Relaxed structures from a DFT study of an adlayer of NO on Si-terminated C54-TiSi2(111)

They can include metastable forms and reference structures, such as a clean host or a free molecule. Learned potentials proposed many of the starting structures, and made any amorphous part.

A slab (NOSi48Ti24), relaxed in rev-vdW-DF2 with the first 30 atoms held:
74
Lattice="11.8869 0 0 -3.2621 11.4608 0 0 0 22.5" pbc="T T F"
Si 0.07 2.651 6
Si 6.014 2.651 6
Si 2.945 6.471 6
Si 8.889 6.471 6
Si -0.123 10.292 6
Si 5.82 10.292 6
Si 3.042 1.896 6.934
Si 8.986 1.896 6.934
Si -0.026 5.716 6.934
Si 5.917 5.716 6.934
Si 2.849 9.536 6.934
Si 8.792 9.536 6.934
Ti 5.072 0.384 7.256
Ti 11.016 0.384 7.256
Ti 2.004 4.204 7.256
Ti 7.947 4.204 7.256
Ti -1.065 8.024 7.256
Ti 4.879 8.024 7.256
Ti -0.968 3.448 8.19
Ti 4.975 3.448 8.19
Ti 1.907 7.269 8.19
Ti 7.85 7.269 8.19
Ti -1.162 11.089 8.19
Ti 4.782 11.089 8.19
Si 1.062 1.936 8.512
Si 7.005 1.936 8.512
Si 3.937 5.757 8.512
Si 9.88 5.757 8.512
Si 0.868 9.577 8.512
Si 6.812 9.577 8.512
Si 6.872 5.042 9.445
Si 4.004 1.208 9.46
Si 9.936 1.211 9.465
Si 0.942 5.024 9.463
Si 3.799 8.839 9.451
Si -2.141 8.856 9.453
Si 2.934 3.452 9.742
Si -0.136 7.257 9.744
Si 5.797 7.276 9.725
Si 2.713 11.072 9.721
Si 8.671 11.097 9.719
Si 8.858 3.471 9.757
Si -0.035 2.696 10.522
Si 5.909 2.72 10.508
Si 2.823 6.503 10.54
Si -0.246 10.329 10.537
Si 5.679 10.341 10.531
Si 8.774 6.597 10.623
Ti 1.994 1.174 11.122
Ti 7.902 1.155 11.096
Ti 4.883 5.009 11.142
Ti 1.799 8.808 11.118
Ti 7.702 8.869 11.068
Ti -1.094 4.964 11.213
Ti 4.944 0.436 11.896
Ti 10.896 0.395 11.898
Ti 1.858 4.266 11.892
Ti -1.203 8.099 11.876
Ti 4.762 8.061 11.889
Ti 7.88 4.312 11.975
Si -2.317 10.348 12.242
Si 3.633 10.36 12.244
Si 9.75 2.565 12.288
Si 3.789 2.748 12.276
Si 0.715 6.565 12.318
Si 6.787 6.589 12.292
Si 6.123 2.619 12.849
Si 0.268 2.521 12.869
Si 3.061 6.442 12.894
Si 0.026 10.238 12.893
Si 5.976 10.202 12.887
N 9.721 4.89 12.991
Si 9.084 6.542 13.181
O 9.125 3.665 13.568

A slab (NOSi48Ti24), relaxed in rev-vdW-DF2 with the first 30 atoms held:
74
Lattice="11.8869 0 0 -3.2621 11.4608 0 0 0 22.5" pbc="T T F"
Si 0.07 2.651 6
Si 6.014 2.651 6
Si 2.945 6.471 6
Si 8.889 6.471 6
Si -0.123 10.292 6
Si 5.82 10.292 6
Si 3.042 1.896 6.934
Si 8.986 1.896 6.934
Si -0.026 5.716 6.934
Si 5.917 5.716 6.934
Si 2.849 9.536 6.934
Si 8.792 9.536 6.934
Ti 5.072 0.384 7.256
Ti 11.016 0.384 7.256
Ti 2.004 4.204 7.256
Ti 7.947 4.204 7.256
Ti -1.065 8.024 7.256
Ti 4.879 8.024 7.256
Ti -0.968 3.448 8.19
Ti 4.975 3.448 8.19
Ti 1.907 7.269 8.19
Ti 7.85 7.269 8.19
Ti -1.162 11.089 8.19
Ti 4.782 11.089 8.19
Si 1.062 1.936 8.512
Si 7.005 1.936 8.512
Si 3.937 5.757 8.512
Si 9.88 5.757 8.512
Si 0.868 9.577 8.512
Si 6.812 9.577 8.512
Si 9.959 1.202 9.449
Si 0.919 5.025 9.445
Si -2.125 8.838 9.448
Si 4.001 1.244 9.457
Si 6.869 5.019 9.451
Si 3.809 8.851 9.467
Si 8.87 3.447 9.735
Si 2.919 3.464 9.732
Si -0.153 7.263 9.726
Si 5.795 7.265 9.714
Si 2.712 11.092 9.701
Si 8.669 11.075 9.73
Si -0.056 2.683 10.537
Si 2.801 6.541 10.536
Si 8.774 6.493 10.535
Si -0.268 10.342 10.514
Si 5.892 2.735 10.634
Si 5.692 10.332 10.584
Ti 2 1.19 11.137
Ti 7.936 1.187 11.141
Ti -1.071 4.988 11.124
Ti 4.833 5.042 11.07
Ti 1.769 8.845 11.123
Ti 7.758 8.788 11.08
Ti 10.869 0.426 11.9
Ti 4.99 0.486 11.933
Ti 7.798 4.233 11.902
Ti 1.834 4.265 11.874
Ti 4.793 8.034 11.913
Ti -1.197 8.086 11.893
Si 6.721 6.515 12.218
Si 9.739 2.72 12.289
Si 3.788 2.802 12.35
Si 0.763 6.57 12.255
Si -2.345 10.367 12.275
Si 3.641 10.158 12.366
N 6.96 0.419 12.764
Si 0.189 2.604 12.894
Si 3.115 6.362 12.885
Si 9.048 6.401 12.895
Si 6.175 10.045 12.905
Si 0.004 10.274 12.854
Si 6.007 2.837 13.105
O 6.026 1.063 13.664

A slab (N4O4Si48Ti24), relaxed in rev-vdW-DF2 with the first 30 atoms held:
80
Lattice="11.8869 0 0 -3.2621 11.4608 0 0 0 22.5" pbc="T T F"
Si 0.07 2.651 6
Si 6.014 2.651 6
Si 2.945 6.471 6
Si 8.889 6.471 6
Si -0.123 10.292 6
Si 5.82 10.292 6
Si 3.042 1.896 6.934
Si 8.986 1.896 6.934
Si -0.026 5.716 6.934
Si 5.917 5.716 6.934
Si 2.849 9.536 6.934
Si 8.792 9.536 6.934
Ti 5.072 0.384 7.256
Ti 11.016 0.384 7.256
Ti 2.004 4.204 7.256
Ti 7.947 4.204 7.256
Ti -1.065 8.024 7.256
Ti 4.879 8.024 7.256
Ti -0.968 3.448 8.19
Ti 4.975 3.448 8.19
Ti 1.907 7.269 8.19
Ti 7.85 7.269 8.19
Ti -1.162 11.089 8.19
Ti 4.782 11.089 8.19
Si 1.062 1.936 8.512
Si 7.005 1.936 8.512
Si 3.937 5.757 8.512
Si 9.88 5.757 8.512
Si 0.868 9.577 8.512
Si 6.812 9.577 8.512
Si 0.927 5.023 9.428
Si 6.871 5.023 9.428
Si 4.019 1.209 9.45
Si 9.962 1.209 9.45
Si -2.134 8.836 9.453
Si 3.809 8.836 9.453
Si -0.138 7.248 9.703
Si 5.805 7.248 9.703
Si 2.73 11.084 9.727
Si 8.674 11.084 9.726
Si 2.932 3.456 9.758
Si 8.876 3.456 9.758
Si -0.257 10.327 10.494
Si 5.685 10.327 10.494
Si -0.036 2.749 10.594
Si 5.909 2.751 10.595
Si 2.806 6.556 10.621
Si 8.75 6.556 10.621
Ti 1.746 8.816 11.014
Ti 7.689 8.816 11.014
Ti -1.12 5.009 11.15
Ti 4.824 5.009 11.15
Ti 1.977 1.123 11.173
Ti 7.92 1.123 11.172
Ti 5.076 0.397 11.935
Ti 11.019 0.397 11.935
Ti -1.124 8.005 11.862
Ti 4.819 8.006 11.863
Ti 1.967 4.252 11.969
Ti 7.909 4.251 11.969
Si 3.879 2.516 12.31
Si 9.822 2.516 12.311
Si 0.87 6.521 12.304
Si 6.814 6.521 12.304
Si -2.321 10.111 12.311
Si 3.622 10.111 12.312
Si 0.109 10.13 12.811
Si 6.052 10.131 12.811
N 0.967 1.02 12.967
N 6.91 1.02 12.967
N 3.829 4.828 12.968
N 9.772 4.827 12.968
Si 0.27 2.636 13.145
Si 6.214 2.634 13.146
Si 3.207 6.481 13.17
Si 9.151 6.481 13.17
O 3.194 3.623 13.559
O 9.138 3.623 13.56
O -2.874 11.266 13.575
O 3.069 11.266 13.575

A slab (N4O4Si48Ti24), relaxed in rev-vdW-DF2 with the first 30 atoms held:
80
Lattice="11.8869 0 0 -3.2621 11.4608 0 0 0 22.5" pbc="T T F"
Si 0.07 2.651 6
Si 6.014 2.651 6
Si 2.945 6.471 6
Si 8.889 6.471 6
Si -0.123 10.292 6
Si 5.82 10.292 6
Si 3.042 1.896 6.934
Si 8.986 1.896 6.934
Si -0.026 5.716 6.934
Si 5.917 5.716 6.934
Si 2.849 9.536 6.934
Si 8.792 9.536 6.934
Ti 5.072 0.384 7.256
Ti 11.016 0.384 7.256
Ti 2.004 4.204 7.256
Ti 7.947 4.204 7.256
Ti -1.065 8.024 7.256
Ti 4.879 8.024 7.256
Ti -0.968 3.448 8.19
Ti 4.975 3.448 8.19
Ti 1.907 7.269 8.19
Ti 7.85 7.269 8.19
Ti -1.162 11.089 8.19
Ti 4.782 11.089 8.19
Si 1.062 1.936 8.512
Si 7.005 1.936 8.512
Si 3.937 5.757 8.512
Si 9.88 5.757 8.512
Si 0.868 9.577 8.512
Si 6.812 9.577 8.512
Si 4.008 1.205 9.439
Si 0.95 5.038 9.449
Si 6.894 5.03 9.434
Si -2.142 8.834 9.448
Si 3.798 8.835 9.43
Si 9.964 1.189 9.456
Si 2.898 3.429 9.684
Si 8.872 3.435 9.733
Si -0.14 7.25 9.72
Si 5.804 7.277 9.729
Si 2.729 11.081 9.725
Si 8.693 11.067 9.718
Si -0.065 2.669 10.525
Si -0.276 10.318 10.497
Si 5.878 2.73 10.613
Si 2.807 6.544 10.62
Si 8.748 6.541 10.618
Si 5.681 10.363 10.615
Ti 4.829 5.017 11.04
Ti 1.754 8.827 11.034
Ti 7.881 1.15 11.107
Ti 2.014 1.166 11.111
Ti 7.69 8.817 11.145
Ti -1.073 4.972 11.185
Ti -1.211 8.074 11.828
Ti 5.087 0.391 11.945
Ti 10.94 0.374 11.857
Ti 1.944 4.271 11.921
Ti 7.943 4.193 11.957
Ti 4.839 7.975 11.964
Si 9.811 2.487 12.264
Si 6.747 6.265 12.343
Si 3.717 10.117 12.318
Si -2.324 10.323 12.309
Si 3.861 2.47 12.437
Si 0.706 6.607 12.376
N 3.908 4.23 12.671
Si 0.035 10.195 12.824
N 6.951 0.971 12.944
Si 0.359 2.463 12.852
N 6.732 8.554 12.941
N 9.822 4.79 12.965
Si 2.922 6.644 13.092
Si 6.276 2.586 13.157
Si 9.188 6.429 13.156
Si 6.163 10.218 13.152
O 9.229 3.588 13.557
O 3.002 4.888 13.626
O 6.096 7.383 13.583
O 3.069 11.24 13.569

A slab (N4O4Si48Ti24), relaxed in rev-vdW-DF2 with the first 30 atoms held:
80
Lattice="11.8869 0 0 -3.2621 11.4608 0 0 0 22.5" pbc="T T F"
Si 0.07 2.651 6
Si 6.014 2.651 6
Si 2.945 6.471 6
Si 8.889 6.471 6
Si -0.123 10.292 6
Si 5.82 10.292 6
Si 3.042 1.896 6.934
Si 8.986 1.896 6.934
Si -0.026 5.716 6.934
Si 5.917 5.716 6.934
Si 2.849 9.536 6.934
Si 8.792 9.536 6.934
Ti 5.072 0.384 7.256
Ti 11.016 0.384 7.256
Ti 2.004 4.204 7.256
Ti 7.947 4.204 7.256
Ti -1.065 8.024 7.256
Ti 4.879 8.024 7.256
Ti -0.968 3.448 8.19
Ti 4.975 3.448 8.19
Ti 1.907 7.269 8.19
Ti 7.85 7.269 8.19
Ti -1.162 11.089 8.19
Ti 4.782 11.089 8.19
Si 1.062 1.936 8.512
Si 7.005 1.936 8.512
Si 3.937 5.757 8.512
Si 9.88 5.757 8.512
Si 0.868 9.577 8.512
Si 6.812 9.577 8.512
Si 9.947 1.211 9.447
Si 0.944 5.027 9.447
Si 6.879 5.03 9.434
Si 3.807 8.843 9.425
Si 4.014 1.186 9.458
Si -2.126 8.836 9.452
Si 8.881 3.457 9.724
Si -0.124 7.257 9.705
Si 2.726 11.075 9.692
Si 8.671 11.073 9.735
Si 2.919 3.442 9.759
Si 5.799 7.266 9.752
Si 5.904 2.701 10.491
Si -0.259 10.32 10.53
Si -0.06 2.74 10.591
Si 2.855 6.565 10.611
Si 8.752 6.559 10.608
Si 5.699 10.387 10.592
Ti 7.883 1.177 11.018
Ti 1.775 8.832 11.019
Ti -1.128 5.013 11.136
Ti 7.681 8.805 11.124
Ti 1.963 1.129 11.16
Ti 4.872 4.941 11.189
Ti -1.13 8.011 11.84
Ti 5.001 0.344 11.872
Ti 7.936 4.205 11.924
Ti 10.998 0.389 11.954
Ti 1.967 4.273 11.975
Ti 4.848 8.066 11.97
Si 3.711 10.313 12.247
Si 3.856 2.543 12.281
Si 6.816 6.358 12.328
Si 0.801 6.516 12.304
Si -2.263 10.139 12.27
Si 9.75 2.431 12.373
Si 6.231 2.486 12.818
N 9.802 4.763 12.947
Si 0.165 10.064 12.864
N 0.966 1.016 12.951
N 3.784 4.921 12.965
N 6.685 8.702 12.95
Si 0.26 2.632 13.131
Si 5.973 10.328 13.139
Si 9.228 6.426 13.153
Si 3.054 6.539 13.159
O 9.129 3.598 13.579
O 3.248 3.672 13.557
O 6.109 7.474 13.561
O -2.852 11.257 13.556

A slab (N4O4Si48Ti24), relaxed in rev-vdW-DF2 with the first 30 atoms held:
80
Lattice="11.8869 0 0 -3.2621 11.4608 0 0 0 22.5" pbc="T T F"
Si 0.07 2.651 6
Si 6.014 2.651 6
Si 2.945 6.471 6
Si 8.889 6.471 6
Si -0.123 10.292 6
Si 5.82 10.292 6
Si 3.042 1.896 6.934
Si 8.986 1.896 6.934
Si -0.026 5.716 6.934
Si 5.917 5.716 6.934
Si 2.849 9.536 6.934
Si 8.792 9.536 6.934
Ti 5.072 0.384 7.256
Ti 11.016 0.384 7.256
Ti 2.004 4.204 7.256
Ti 7.947 4.204 7.256
Ti -1.065 8.024 7.256
Ti 4.879 8.024 7.256
Ti -0.968 3.448 8.19
Ti 4.975 3.448 8.19
Ti 1.907 7.269 8.19
Ti 7.85 7.269 8.19
Ti -1.162 11.089 8.19
Ti 4.782 11.089 8.19
Si 1.062 1.936 8.512
Si 7.005 1.936 8.512
Si 3.937 5.757 8.512
Si 9.88 5.757 8.512
Si 0.868 9.577 8.512
Si 6.812 9.577 8.512
Si 4.009 1.226 9.443
Si 9.942 1.2 9.417
Si 0.926 5.022 9.448
Si 6.875 5.007 9.447
Si -2.118 8.851 9.443
Si 3.827 8.849 9.454
Si 2.927 3.432 9.701
Si 8.862 3.438 9.694
Si -0.147 7.269 9.726
Si 5.793 7.261 9.724
Si 2.725 11.078 9.704
Si 8.679 11.091 9.756
Si 2.803 6.512 10.492
Si 8.764 6.504 10.489
Si -0.072 2.726 10.619
Si 5.863 2.708 10.629
Si -0.256 10.373 10.599
Si 5.713 10.374 10.638
Ti -1.134 4.988 11.014
Ti 4.817 4.992 11.015
Ti 7.915 1.232 11.087
Ti 1.959 1.189 11.16
Ti 7.742 8.744 11.174
Ti 1.782 8.79 11.217
Ti 1.899 4.203 11.842
Ti 5.024 0.436 11.92
Ti 7.871 4.146 11.886
Ti -1.071 8.039 11.933
Ti 4.889 8.048 11.943
Ti 10.973 0.414 11.975
Si 3.836 2.738 12.341
Si 9.885 2.682 12.281
Si 0.723 6.294 12.32
Si 6.704 6.297 12.282
Si -2.241 10.156 12.317
Si 3.631 10.093 12.463
N 6.997 0.397 12.695
Si 3.166 6.306 12.809
Si 9.117 6.287 12.804
N 0.958 1.008 12.968
N 0.772 8.626 13.023
N 6.73 8.64 12.963
Si 6.073 2.775 13.101
Si 0.325 2.66 13.171
Si 6.027 10.238 13.197
Si 0.123 10.26 13.152
O 0.142 7.423 13.587
O 6.154 7.425 13.572
O -2.931 11.265 13.562
O 6.101 1.022 13.654

A slab (N6O6Si48Ti24), relaxed in rev-vdW-DF2 with the first 30 atoms held:
84
Lattice="11.8869 0 0 -3.2621 11.4608 0 0 0 22.5" pbc="T T F"
Si 0.07 2.651 6
Si 6.014 2.651 6
Si 2.945 6.471 6
Si 8.889 6.471 6
Si -0.123 10.292 6
Si 5.82 10.292 6
Si 3.042 1.896 6.934
Si 8.986 1.896 6.934
Si -0.026 5.716 6.934
Si 5.917 5.716 6.934
Si 2.849 9.536 6.934
Si 8.792 9.536 6.934
Ti 5.072 0.384 7.256
Ti 11.016 0.384 7.256
Ti 2.004 4.204 7.256
Ti 7.947 4.204 7.256
Ti -1.065 8.024 7.256
Ti 4.879 8.024 7.256
Ti -0.968 3.448 8.19
Ti 4.975 3.448 8.19
Ti 1.907 7.269 8.19
Ti 7.85 7.269 8.19
Ti -1.162 11.089 8.19
Ti 4.782 11.089 8.19
Si 1.062 1.936 8.512
Si 7.005 1.936 8.512
Si 3.937 5.757 8.512
Si 9.88 5.757 8.512
Si 0.868 9.577 8.512
Si 6.812 9.577 8.512
Si 4.011 1.201 9.431
Si 9.954 1.202 9.431
Si 0.943 5.022 9.431
Si 6.886 5.022 9.431
Si -2.126 8.842 9.431
Si 3.817 8.842 9.431
Si 2.935 3.44 9.721
Si 8.879 3.44 9.721
Si -0.133 7.26 9.721
Si 5.81 7.26 9.721
Si 2.742 11.08 9.722
Si 8.685 11.081 9.721
Si -0.058 2.729 10.588
Si 5.885 2.729 10.588
Si 2.817 6.549 10.588
Si 8.76 6.549 10.588
Si -0.252 10.369 10.588
Si 5.691 10.369 10.587
Ti 1.946 1.157 11.099
Ti 7.889 1.157 11.099
Ti -1.123 4.978 11.099
Ti 4.821 4.978 11.1
Ti 1.752 8.798 11.099
Ti 7.696 8.798 11.099
Ti 5.091 0.349 11.935
Ti 11.034 0.349 11.935
Ti 2.022 4.169 11.935
Ti 7.966 4.169 11.935
Ti -1.046 7.99 11.935
Ti 4.898 7.989 11.935
Si 3.912 2.45 12.307
Si 9.856 2.45 12.307
Si 0.844 6.27 12.307
Si 6.787 6.27 12.307
Si -2.225 10.09 12.307
Si 3.719 10.09 12.307
N 1.011 0.959 12.931
N 6.955 0.959 12.931
N 3.886 4.779 12.932
N 9.83 4.78 12.931
N 0.818 8.6 12.931
N 6.761 8.6 12.931
Si 0.333 2.583 13.117
Si 6.277 2.583 13.117
Si 3.208 6.403 13.117
Si 9.151 6.404 13.117
Si 0.139 10.224 13.117
Si 6.083 10.224 13.117
O 3.27 3.586 13.552
O 9.213 3.587 13.553
O 0.202 7.406 13.552
O 6.145 7.407 13.553
O -2.867 11.226 13.553
O 3.077 11.226 13.553

A slab (N6O6Si48Ti24), relaxed in rev-vdW-DF2 with the first 30 atoms held:
84
Lattice="11.8869 0 0 -3.2621 11.4608 0 0 0 22.5" pbc="T T F"
Si 0.07 2.651 6
Si 6.014 2.651 6
Si 2.945 6.471 6
Si 8.889 6.471 6
Si -0.123 10.292 6
Si 5.82 10.292 6
Si 3.042 1.896 6.934
Si 8.986 1.896 6.934
Si -0.026 5.716 6.934
Si 5.917 5.716 6.934
Si 2.849 9.536 6.934
Si 8.792 9.536 6.934
Ti 5.072 0.384 7.256
Ti 11.016 0.384 7.256
Ti 2.004 4.204 7.256
Ti 7.947 4.204 7.256
Ti -1.065 8.024 7.256
Ti 4.879 8.024 7.256
Ti -0.968 3.448 8.19
Ti 4.975 3.448 8.19
Ti 1.907 7.269 8.19
Ti 7.85 7.269 8.19
Ti -1.162 11.089 8.19
Ti 4.782 11.089 8.19
Si 1.062 1.936 8.512
Si 7.005 1.936 8.512
Si 3.937 5.757 8.512
Si 9.88 5.757 8.512
Si 0.868 9.577 8.512
Si 6.812 9.577 8.512
Si 4.018 1.221 9.446
Si 9.96 1.196 9.423
Si 0.934 5.029 9.431
Si 6.878 5.018 9.422
Si -2.128 8.843 9.421
Si 3.816 8.842 9.435
Si 2.927 3.442 9.716
Si 8.872 3.459 9.712
Si -0.135 7.264 9.723
Si 5.804 7.262 9.722
Si 2.724 11.066 9.671
Si 8.681 11.078 9.728
Si -0.069 2.729 10.585
Si 5.887 2.705 10.573
Si 2.807 6.55 10.579
Si 8.765 6.547 10.576
Si 5.686 10.349 10.618
Si -0.275 10.365 10.601
Ti 7.915 1.209 11.05
Ti 1.95 1.172 11.108
Ti -1.13 4.979 11.103
Ti 4.823 4.964 11.115
Ti 1.744 8.82 11.133
Ti 7.712 8.786 11.099
Ti 5.075 0.349 11.903
Ti 11.022 0.349 11.949
Ti 1.997 4.198 11.919
Ti 7.965 4.153 11.937
Ti -1.063 7.998 11.927
Ti 4.909 8.016 11.936
Si 3.872 2.513 12.309
Si 9.846 2.455 12.327
Si 0.812 6.284 12.332
Si 6.786 6.278 12.287
Si -2.214 10.102 12.313
Si 3.642 10.012 12.47
N 7.05 0.316 12.655
N 1.009 0.977 12.932
N 3.832 4.834 12.932
N 9.824 4.794 12.939
N 6.779 8.592 12.929
Si 6.149 2.672 13.024
N 0.805 8.569 12.975
Si 0.32 2.599 13.115
Si 9.135 6.413 13.111
Si 3.167 6.463 13.122
Si 0.175 10.211 13.147
Si 6.09 10.198 13.154
O 6.149 7.401 13.548
O 6.178 0.952 13.634
O 9.205 3.6 13.564
O 3.201 3.657 13.559
O 0.127 7.396 13.567
O -2.861 11.24 13.552

A slab (N8O8Si48Ti24), relaxed in rev-vdW-DF2 with the first 30 atoms held:
88
Lattice="11.8869 0 0 -3.2621 11.4608 0 0 0 22.5" pbc="T T F"
Si 0.07 2.651 6
Si 6.014 2.651 6
Si 2.945 6.471 6
Si 8.889 6.471 6
Si -0.123 10.292 6
Si 5.82 10.292 6
Si 3.042 1.896 6.934
Si 8.986 1.896 6.934
Si -0.026 5.716 6.934
Si 5.917 5.716 6.934
Si 2.849 9.536 6.934
Si 8.792 9.536 6.934
Ti 5.072 0.384 7.256
Ti 11.016 0.384 7.256
Ti 2.004 4.204 7.256
Ti 7.947 4.204 7.256
Ti -1.065 8.024 7.256
Ti 4.879 8.024 7.256
Ti -0.968 3.448 8.19
Ti 4.975 3.448 8.19
Ti 1.907 7.269 8.19
Ti 7.85 7.269 8.19
Ti -1.162 11.089 8.19
Ti 4.782 11.089 8.19
Si 1.062 1.936 8.512
Si 7.005 1.936 8.512
Si 3.937 5.757 8.512
Si 9.88 5.757 8.512
Si 0.868 9.577 8.512
Si 6.812 9.577 8.512
Si 4.032 1.186 9.397
Si 9.976 1.185 9.397
Si 0.929 5 9.408
Si 6.872 5 9.407
Si -2.152 8.826 9.437
Si 3.791 8.826 9.437
Si 2.909 3.434 9.678
Si 8.852 3.433 9.678
Si -0.161 7.278 9.706
Si 5.782 7.278 9.707
Si 2.744 11.081 9.732
Si 8.687 11.081 9.731
Si 2.846 6.517 10.557
Si 8.789 6.517 10.557
Si -0.294 10.341 10.611
Si 5.649 10.341 10.611
Si -0.227 2.653 10.698
Si 5.717 2.653 10.698
Ti 2.001 1.199 10.928
Ti 7.945 1.199 10.928
Ti -1.078 5.013 11.152
Ti 4.866 5.013 11.152
Ti 1.777 8.827 11.166
Ti 7.721 8.827 11.165
Ti 4.845 0.278 11.857
Ti 10.788 0.277 11.856
Ti 1.793 4.335 11.92
Ti 7.737 4.332 11.92
Ti -1.163 8.011 11.956
Ti 4.78 8.012 11.956
N 1.02 2.47 12.098
N 6.963 2.467 12.101
Si -2.202 10.327 12.252
Si 3.741 10.328 12.254
Si 3.916 2.465 12.362
Si 9.861 2.464 12.363
N 0.358 5.528 12.428
N 6.303 5.527 12.428
N 3.459 5.008 12.762
N 9.402 5.007 12.762
N 0.696 8.287 12.82
N 6.64 8.287 12.82
Si 0.228 9.978 13.108
Si 6.171 9.979 13.108
O 0.491 0.118 13.337
O 6.431 0.116 13.342
O 3.217 3.675 13.44
O 9.161 3.674 13.442
Si 3.233 6.603 13.53
Si 9.173 6.603 13.526
Si 0.253 1.817 13.564
Si 6.194 1.816 13.566
Si 0.548 6.737 13.656
Si 6.494 6.737 13.653
O -1.149 7.066 14.057
O 4.8 7.063 14.06
O 0.388 2.519 14.923
O 6.323 2.52 14.925

A slab (N8O8Si48Ti24), relaxed in rev-vdW-DF2 with the first 30 atoms held:
88
Lattice="11.8869 0 0 -3.2621 11.4608 0 0 0 22.5" pbc="T T F"
Si 0.07 2.651 6
Si 6.014 2.651 6
Si 2.945 6.471 6
Si 8.889 6.471 6
Si -0.123 10.292 6
Si 5.82 10.292 6
Si 3.042 1.896 6.934
Si 8.986 1.896 6.934
Si -0.026 5.716 6.934
Si 5.917 5.716 6.934
Si 2.849 9.536 6.934
Si 8.792 9.536 6.934
Ti 5.072 0.384 7.256
Ti 11.016 0.384 7.256
Ti 2.004 4.204 7.256
Ti 7.947 4.204 7.256
Ti -1.065 8.024 7.256
Ti 4.879 8.024 7.256
Ti -0.968 3.448 8.19
Ti 4.975 3.448 8.19
Ti 1.907 7.269 8.19
Ti 7.85 7.269 8.19
Ti -1.162 11.089 8.19
Ti 4.782 11.089 8.19
Si 1.062 1.936 8.512
Si 7.005 1.936 8.512
Si 3.937 5.757 8.512
Si 9.88 5.757 8.512
Si 0.868 9.577 8.512
Si 6.812 9.577 8.512
Si 3.994 1.202 9.383
Si 0.932 5.013 9.438
Si 6.882 5.038 9.418
Si -2.131 8.862 9.413
Si 3.82 8.853 9.428
Si 9.981 1.216 9.472
Si 8.788 3.391 9.643
Si 2.923 3.447 9.719
Si -0.139 7.297 9.688
Si 5.79 7.275 9.705
Si 2.715 11.078 9.697
Si 8.692 11.089 9.774
Si -0.014 2.693 10.623
Si 5.825 2.704 10.596
Si 2.836 6.564 10.577
Si 8.883 6.62 10.568
Si -0.226 10.368 10.575
Si 5.719 10.385 10.583
Ti 1.993 1.117 11.044
Ti 7.842 1.139 11.028
Ti -1.058 5.022 11.144
Ti 4.835 5.013 11.073
Ti 1.744 8.79 11.089
Ti 7.721 8.802 11.116
Ti 5.066 0.337 11.931
Ti -1.024 8.025 11.907
Ti 4.887 8.007 11.93
Ti 7.657 4.107 12.034
Ti 2.027 4.204 11.955
Ti 11.033 0.469 12.079
Si 6.899 6.436 12.134
Si 3.903 2.478 12.187
Si 3.738 10.116 12.183
Si 0.906 6.331 12.269
Si -2.175 10.156 12.258
N 9.678 3.962 12.41
Si 9.325 2.27 12.665
N 6.939 0.981 12.938
N 1.02 1.086 12.892
N 3.955 4.82 12.903
N 0.836 8.579 12.944
Si 9.211 6.393 13.012
N 6.787 8.589 12.95
Si 3.248 6.427 13.127
Si 0.165 10.202 13.103
Si 6.081 10.189 13.125
O 10.239 4.948 13.33
Si 0.573 2.708 13.396
Si 5.985 2.348 13.463
O 3.38 3.618 13.512
O 0.196 7.386 13.544
O 6.187 7.365 13.498
O 3.104 11.183 13.481
O -2.698 11.307 13.53
N 10.339 1.556 13.825
N 7.125 3.719 13.754
O -0.649 2.517 14.515
O 6.486 3.139 14.896

A slab (N8O8Si48Ti24), relaxed in rev-vdW-DF2 with the first 30 atoms held:
88
Lattice="11.8869 0 0 -3.2621 11.4608 0 0 0 22.5" pbc="T T F"
Si 0.07 2.651 6
Si 6.014 2.651 6
Si 2.945 6.471 6
Si 8.889 6.471 6
Si -0.123 10.292 6
Si 5.82 10.292 6
Si 3.042 1.896 6.934
Si 8.986 1.896 6.934
Si -0.026 5.716 6.934
Si 5.917 5.716 6.934
Si 2.849 9.536 6.934
Si 8.792 9.536 6.934
Ti 5.072 0.384 7.256
Ti 11.016 0.384 7.256
Ti 2.004 4.204 7.256
Ti 7.947 4.204 7.256
Ti -1.065 8.024 7.256
Ti 4.879 8.024 7.256
Ti -0.968 3.448 8.19
Ti 4.975 3.448 8.19
Ti 1.907 7.269 8.19
Ti 7.85 7.269 8.19
Ti -1.162 11.089 8.19
Ti 4.782 11.089 8.19
Si 1.062 1.936 8.512
Si 7.005 1.936 8.512
Si 3.937 5.757 8.512
Si 9.88 5.757 8.512
Si 0.868 9.577 8.512
Si 6.812 9.577 8.512
Si 3.985 1.203 9.413
Si 9.928 1.203 9.413
Si 0.935 5.027 9.42
Si 6.878 5.027 9.42
Si -2.123 8.864 9.418
Si 3.821 8.864 9.418
Si 2.911 3.438 9.733
Si 8.854 3.438 9.733
Si -0.145 7.285 9.72
Si 5.799 7.285 9.72
Si 2.726 11.096 9.734
Si 8.67 11.096 9.734
Si -0.09 2.69 10.588
Si 5.853 2.69 10.588
Si 2.9 6.625 10.553
Si 8.843 6.625 10.553
Si -0.245 10.4 10.574
Si 5.698 10.4 10.573
Ti -1.096 5.012 11.02
Ti 4.847 5.012 11.02
Ti 1.948 1.159 11.139
Ti 7.891 1.159 11.139
Ti 1.746 8.799 11.084
Ti 7.69 8.799 11.084
Ti 5.037 0.398 11.957
Ti 10.981 0.398 11.957
Ti -1.072 7.973 11.959
Ti 4.871 7.973 11.958
Ti 1.795 4.117 12.102
Ti 7.738 4.117 12.102
Si 3.933 2.635 12.19
Si 9.876 2.636 12.189
Si 0.984 6.41 12.17
Si 6.927 6.41 12.17
Si -2.222 10.123 12.211
Si 3.721 10.123 12.211
N 3.821 4.329 12.75
N 9.764 4.33 12.749
N 0.819 8.625 12.912
N 6.763 8.625 12.912
N 0.935 1.028 12.985
N 6.878 1.028 12.985
Si 0.105 10.23 13.101
Si 6.048 10.23 13.101
Si 3.38 6.196 13.151
Si 9.323 6.196 13.15
O 0.305 7.398 13.523
O 6.249 7.399 13.523
O -2.872 11.207 13.49
O 3.071 11.207 13.49
Si -0.024 2.341 13.661
Si 5.919 2.341 13.661
N 1.113 3.715 13.749
N 7.056 3.715 13.749
O 3.953 4.927 14.158
O 9.896 4.927 14.158
O 0.645 3.189 14.99
O 6.587 3.19 14.99
